Relaxed crystal structures

YAg (Pm-3m), relaxed in r2SCAN:
{"group": "Pm-3m", "cell": {"a": 3.625}, "sites": [["Y", "1a", 0, 0, 0], ["Ag", "1b", 0.5, 0.5, 0.5]]}

Ag3Sb (Pmm2), relaxed in r2SCAN:
{"group": "Pmm2", "cell": {"a": 3.261, "b": 4.681, "c": 5.166}, "sites": [["Sb", "1a", 0, 0, 0], ["Ag", "1c", 0.5, 0, 0.491], ["Ag", "1b", 0, 0.5, 0.3487], ["Ag", "1d", 0.5, 0.5, 0.8199]]}

AgTl (Pm-3m), relaxed in r2SCAN:
{"group": "Pm-3m", "cell": {"a": 3.576}, "sites": [["Tl", "1a", 0, 0, 0], ["Ag", "1b", 0.5, 0.5, 0.5]]}

ScAg2Al (Fm-3m), relaxed in r2SCAN:
{"group": "Fm-3m", "cell": {"a": 6.559}, "sites": [["Sc", "4a", 0, 0, 0], ["Al", "4b", 0.5, 0.5, 0.5], ["Ag", "8c", 0.25, 0.25, 0.25]]}

LiAgIn2 (Fm-3m), relaxed in r2SCAN:
{"group": "Fm-3m", "cell": {"a": 6.813}, "sites": [["Ag", "4a", 0, 0, 0], ["Li", "4b", 0.5, 0.5, 0.5], ["In", "8c", 0.25, 0.25, 0.25]]}

LiAgGa2 (Fm-3m), relaxed in r2SCAN:
{"group": "Fm-3m", "cell": {"a": 6.356}, "sites": [["Ag", "4a", 0, 0, 0], ["Li", "4b", 0.5, 0.5, 0.5], ["Ga", "8c", 0.25, 0.25, 0.25]]}

ZrAg2Zn (Fm-3m), relaxed in r2SCAN:
{"group": "Fm-3m", "cell": {"a": 6.557}, "sites": [["Zr", "4a", 0, 0, 0], ["Zn", "4b", 0.5, 0.5, 0.5], ["Ag", "8c", 0.25, 0.25, 0.25]]}

MgAg2Sn (Fm-3m), relaxed in r2SCAN:
{"group": "Fm-3m", "cell": {"a": 6.779}, "sites": [["Mg", "4a", 0, 0, 0], ["Sn", "4b", 0.5, 0.5, 0.5], ["Ag", "8c", 0.25, 0.25, 0.25]]}

LiAgIn2 (F-43m), relaxed in r2SCAN:
{"group": "F-43m", "cell": {"a": 6.872}, "sites": [["In", "4a", 0, 0, 0], ["In", "4c", 0.25, 0.25, 0.25], ["Ag", "4b", 0.5, 0.5, 0.5], ["Li", "4d", 0.75, 0.75, 0.75]]}

Mg2AgIn (Fm-3m), relaxed in r2SCAN:
{"group": "Fm-3m", "cell": {"a": 6.86}, "sites": [["Ag", "4a", 0, 0, 0], ["In", "4b", 0.5, 0.5, 0.5], ["Mg", "8c", 0.25, 0.25, 0.25]]}

AgHg2In (P4/mmm), relaxed in r2SCAN:
{"group": "P4/mmm", "cell": {"a": 3.182, "c": 8.892}, "sites": [["Ag", "1a", 0, 0, 0], ["In", "1b", 0, 0, 0.5], ["Hg", "2h", 0.5, 0.5, 0.2246]]}

ScAgHg2 (Fm-3m), relaxed in PBEsol:
{"group": "Fm-3m", "cell": {"a": 6.754}, "sites": [["Sc", "4a", 0, 0, 0], ["Ag", "4b", 0.5, 0.5, 0.5], ["Hg", "8c", 0.25, 0.25, 0.25]]}

LiAgAl2 (Fm-3m), relaxed in r2SCAN:
{"group": "Fm-3m", "cell": {"a": 6.278}, "sites": [["Ag", "4a", 0, 0, 0], ["Li", "4b", 0.5, 0.5, 0.5], ["Al", "8c", 0.25, 0.25, 0.25]]}

AgGa (R-3m), relaxed in r2SCAN:
{"group": "R-3m", "cell": {"a": 2.971, "c": 13.382}, "sites": [["Ag", "3a", 0, 0, 0], ["Ga", "3b", 0, 0, 0.5]]}

AgGa (R-3m), relaxed in PBEsol:
{"group": "R-3m", "cell": {"a": 2.949, "c": 13.224}, "sites": [["Ag", "3a", 0, 0, 0], ["Ga", "3b", 0, 0, 0.5]]}

AgGa (Pmma), relaxed in r2SCAN:
{"group": "Pmma", "cell": {"a": 4.992, "b": 2.851, "c": 4.813}, "sites": [["Ag", "2f", 0.25, 0.5, 0.8483], ["Ga", "2e", 0.25, 0, 0.3459]]}

AgIn (R-3m), relaxed in r2SCAN:
{"group": "R-3m", "cell": {"a": 3.211, "c": 13.925}, "sites": [["Ag", "3a", 0, 0, 0], ["In", "3b", 0, 0, 0.5]]}

ThAg2 (P6/mmm), relaxed in r2SCAN:
{"group": "P6/mmm", "cell": {"a": 4.867, "c": 3.348}, "sites": [["Th", "1a", 0, 0, 0], ["Ag", "2d", "1/3", "2/3", 0.5]]}
